Relaxed crystal structures

Co2WAl (Fm-3m), relaxed in r2SCAN:
{"group": "Fm-3m", "cell": {"a": 5.863}, "sites": [["W", "4a", 0, 0, 0], ["Al", "4b", 0.5, 0.5, 0.5], ["Co", "8c", 0.25, 0.25, 0.25]]}
